Relaxed surfaces of GaSn2Bi (R3m)

Miller indices refer to the conventional cell with roughly a = 4.6 Å, c = 22.4 Å. A slab's termination, or an adsorbate's site, needn't be the most stable one. Unless it was free, the lattice is the bulk crystal's, which may come from another functional.

A (01-12) slab (4 Bi, 4 Ga and 8 Sn atoms), relaxed in r2SCAN with the first 8 atoms held:
16
Lattice="4.5808 0 0 0 7.9069 0 0 0 26.655" pbc="T T F"
Sn 2.29 1.231 10.969
Ga 0 5.266 10.998
Bi 2.29 3.99 11.948
Sn 0 7.773 11.887
Ga 2.29 3.939 14.736
Sn 0 7.811 14.707
Sn 2.29 6.446 15.626
Bi 0 2.663 15.686
Sn 0 2.531 6.721
Ga 2.29 6.722 7.974
Sn 2.29 1.461 8.125
Bi 0 5.159 8.22
Ga 0 2.287 18.462
Sn 2.29 6.558 18.506
Sn 0 4.94 18.831
Bi 2.29 1.321 19.696

A (01-12) slab (8 Bi, 8 Ga and 16 Sn atoms), relaxed in r2SCAN with the first 12 atoms held:
32
Lattice="4.5808 0 0 0 15.8139 0 0 0 29.4433" pbc="T T F"
Bi 2.29 3.99 11.948
Sn 0 7.773 11.887
Bi 2.29 11.897 11.948
Sn 0 15.68 11.887
Ga 2.29 3.939 14.736
Sn 0 7.811 14.707
Ga 2.29 11.846 14.736
Sn 0 15.718 14.707
Sn 2.29 6.446 15.626
Sn 2.29 14.353 15.626
Bi 0 2.663 15.686
Bi 0 10.57 15.686
Sn 0 11.155 7.449
Sn 2.29 0.083 7.917
Ga 2.29 6.913 8.078
Sn 2.29 9.602 8.129
Bi 0 5.353 8.172
Bi 0 13.947 8.43
Sn 2.29 1.138 10.757
Ga 0 5.284 10.947
Sn 2.29 9.167 10.977
Ga 0 13.149 11.091
Ga 0 10.504 18.421
Ga 0 2.222 18.461
Sn 2.29 6.528 18.511
Sn 2.29 14.405 18.477
Sn 0 4.893 18.846
Bi 2.29 9.319 19.469
Sn 0 12.965 19.456
Bi 2.29 1.253 19.691
Ga 2.29 11.223 21.707
Sn 0 12.477 22.32

A (10-14) slab (5 Bi, 5 Ga and 10 Sn atoms), relaxed in r2SCAN with the first 8 atoms held:
20
Lattice="4.5808 0 0 0 9.138 0 0 0 29.0947" pbc="T T F"
Bi 0 2.352 12.055
Sn 0 6.773 12.16
Ga 0 4.604 13.7
Sn 0 9.102 13.75
Bi 2.29 4.648 15.29
Sn 2.29 9.069 15.395
Ga 2.29 6.9 16.935
Sn 2.29 2.26 16.985
Sn 0 4.032 7.159
Ga 0 1.597 8.26
Bi 2.29 0.064 8.688
Sn 2.29 4.491 8.857
Ga 2.29 2.357 10.461
Sn 2.29 6.837 10.482
Sn 0 2.141 18.581
Bi 0 7.001 18.606
Sn 0 4.516 20.244
Ga 0 0.125 20.301
Sn 2.29 3.337 21.393
Bi 2.29 0.42 21.905

A (10-11) slab (4 Bi, 4 Ga and 8 Sn atoms), relaxed in r2SCAN with the first 6 atoms held:
16
Lattice="4.5808 0 0 -2.2904 7.5679 0 0 0 29.6193" pbc="T T F"
Bi 0 0.067 12.593
Sn 2.29 4.752 13.104
Sn 0 4.019 14.577
Ga 0 1.4 15.042
Bi 2.29 0.76 16.499
Sn 0 5.445 17.01
Ga 0 1.065 8.485
Bi 0 7.003 8.555
Sn 0 3.802 9.054
Sn 2.29 3.303 10.684
Ga 2.29 0.663 11.104
Sn 2.29 4.697 18.546
Ga 2.29 2.05 18.935
Bi 0 1.499 20.462
Sn 0 4.437 21.122
Sn 2.29 6.082 21.239

A (11-26) slab (7 Bi, 7 Ga and 14 Sn atoms), relaxed in r2SCAN with the first 12 atoms held:
28
Lattice="7.9341 0 0 2.6447 8.7469 0 0 0 26.7251" pbc="T T F"
Sn 2.645 8.626 11.132
Bi 9.256 4.407 11.227
Sn 5.289 0.713 11.645
Ga 6.612 5.16 11.69
Sn 6.612 7.427 13.084
Bi 5.289 3.207 13.178
Ga 2.645 3.961 13.642
Sn 3.967 8.26 13.596
Sn 2.645 6.227 15.035
Bi 1.322 2.008 15.129
Sn 7.934 7.061 15.547
Ga 6.612 2.761 15.593
Sn 7.897 1.362 6.909
Bi 9.518 7.192 7.184
Sn 5.832 2.829 8.202
Ga 7.111 7.502 8.354
Sn 3.789 1.167 9.224
Bi 5.324 5.555 9.233
Sn 1.067 1.965 9.587
Ga 2.536 6.412 9.66
Sn 6.62 4.994 17.039
Bi 5.406 0.797 17.105
Ga 2.77 1.518 17.523
Sn 3.97 6.018 17.545
Sn 2.244 3.938 18.461
Ga 7.568 1.478 18.773
Bi 4.272 8.408 19.235
Sn 7.611 4.071 19.623

A (01-15) slab (5 Bi, 5 Ga and 10 Sn atoms), relaxed in r2SCAN with the first 8 atoms held:
20
Lattice="4.5808 0 0 2.2904 9.9619 0 0 0 28.095" pbc="T T F"
Sn 4.581 0.977 11.623
Sn 4.581 9.329 11.963
Ga 2.29 4.706 13.165
Bi 4.581 3.167 13.567
Sn 4.581 8.306 14.591
Sn 2.29 6.696 14.93
Ga 4.581 2.074 16.132
Bi 2.29 0.534 16.534
Bi 4.581 7.997 7.537
Ga 2.29 9.51 7.941
Sn 2.29 3.648 8.488
Sn 4.581 2.025 8.955
Ga 4.581 7.303 10.201
Bi 2.29 5.727 10.598
Sn 2.29 5.721 17.596
Sn 4.581 4.016 17.974
Ga 4.581 9.043 18.935
Bi 2.29 7.709 19.741
Sn 2.29 1.547 20.065
Sn 4.581 3.118 20.71

A (01-18) slab (7 Bi, 7 Ga and 14 Sn atoms), relaxed in r2SCAN with the first 12 atoms held:
28
Lattice="4.5808 0 0 0 12.9397 0 0 0 28.3147" pbc="T T F"
Sn 0 7.993 11.799
Sn 2.29 9.638 11.837
Bi 0 1.627 11.947
Ga 2.29 3.218 11.909
Sn 2.29 4.75 14.083
Sn 0 6.395 14.122
Bi 2.29 11.324 14.231
Ga 0 12.914 14.193
Sn 0 1.507 16.368
Sn 2.29 3.151 16.406
Bi 0 8.081 16.516
Ga 2.29 9.671 16.477
Sn 0 1.342 6.859
Bi 0 7.791 7.135
Sn 2.29 2.719 7.837
Ga 2.29 9.156 7.887
Sn 0 0.012 9.467
Sn 2.29 11.261 9.5
Ga 0 6.522 9.577
Bi 2.29 4.918 9.714
Sn 2.29 11.103 18.725
Sn 0 12.81 18.68
Bi 2.29 4.894 18.786
Ga 0 6.468 18.807
Ga 2.29 2.664 20.378
Sn 0 8.514 20.476
Bi 0 1.374 21.218
Sn 2.29 9.957 21.401

A (11-20) slab (7 Bi, 7 Ga and 14 Sn atoms), relaxed in r2SCAN:
28
Lattice="7.9069 0 0 -2.6538 7.4771 0 0 0 28.2023" pbc="T T F"
Sn 2.695 0.727 6.75
Bi 5.336 4.572 7.091
Sn 2.773 3.39 7.757
Ga -2.275 7.237 7.788
Sn 3.79 0.14 9.386
Ga 6.475 3.822 9.501
Sn 1.066 4.758 9.52
Bi 6.592 1.034 9.564
Ga 7.86 0.061 11.833
Sn 2.468 0.957 11.773
Sn 2.48 3.791 11.804
Bi 5.246 4.749 11.817
Sn 3.828 0.071 14.101
Bi 6.596 1.029 14.101
Ga 6.516 3.811 14.101
Sn 1.109 4.721 14.101
Ga 7.86 0.061 16.369
Sn 2.468 0.957 16.43
Sn 2.48 3.791 16.398
Bi 5.246 4.749 16.386
Bi 6.592 1.034 18.638
Ga 6.475 3.822 18.702
Sn 1.066 4.758 18.682
Sn 3.79 0.14 18.816
Sn 2.773 3.39 20.445
Ga -2.275 7.237 20.414
Bi 5.336 4.572 21.111
Sn 2.695 0.727 21.452
